Computed properties of TiMnV4Mo2 (Pmmm)

This crystal was built from TiV2Mo (Immm; itself a constructed crystal) by making a 1 + 1 superlattice of Ti and Mn (001) planes (on the ordered crystal's own axes).

The geometry is from r2SCAN (VASP, 500 eV cutoff) under symmetry constraints. Values from PBEsol (VASP) and the machine-learned potential PET-OMat-S follow a separate relaxation.

Computing times, on virtual CPUs of a shared Intel Xeon server
Method | k-points | One run
r2SCAN (VASP) | 12×8×4 | not given
r2SCAN (GPAW) | 12×8×4 | 8.9 min on 8 CPUs
PBEsol (VASP) | 12×8×4 | not given
mBEEF (VASP) | 12×8×4 | not given
PET-OMat-S | n/a | under 1 s on 1 CPU
One run is the wall time to compute the 8-atom cell from scratch, at fixed geometry with those k-points, plus any analysis of its bands, orbitals and charges, which differs between methods.

The properties listed below are for a state with no moment on Mn. The formation energy's elemental references include antiferromagnetic fcc Mn. The density of states is a broadened average over interpolated bands, and can be 20% or more from the value at the Fermi level itself.

{"space_group": "Pmmm (No. 47)", "abc_angstrom": [3.012, 4.373, 8.411], "angles": [90, 90, 90], "sites": [["Mn", "1a", 0, 0, 0], ["Ti", "1h", 0.5, 0.5, 0.5], ["V", "2s", 0.5, 0, 0.2389], ["V", "2r", 0, 0.5, 0.2352], ["Mo", "1f", 0.5, 0.5, 0], ["Mo", "1c", 0, 0, 0.5]]}

At 0 K, PET-OMat-S finds no imaginary vibration in a supercell of 64 atoms.

Method | Formation energy (eV/atom) | Volume per atom (Å³) | Bulk modulus (GPa) | Density of states within 0.4 eV of E_F (states/eV per atom)
r2SCAN | −0.018 | 13.85 | n/a | 1.05
PBEsol | −0.079 | 13.50 | n/a | 1.07
PET-OMat-S | −0.067 | 13.99 | 186 | n/a

It has no band gap in r2SCAN.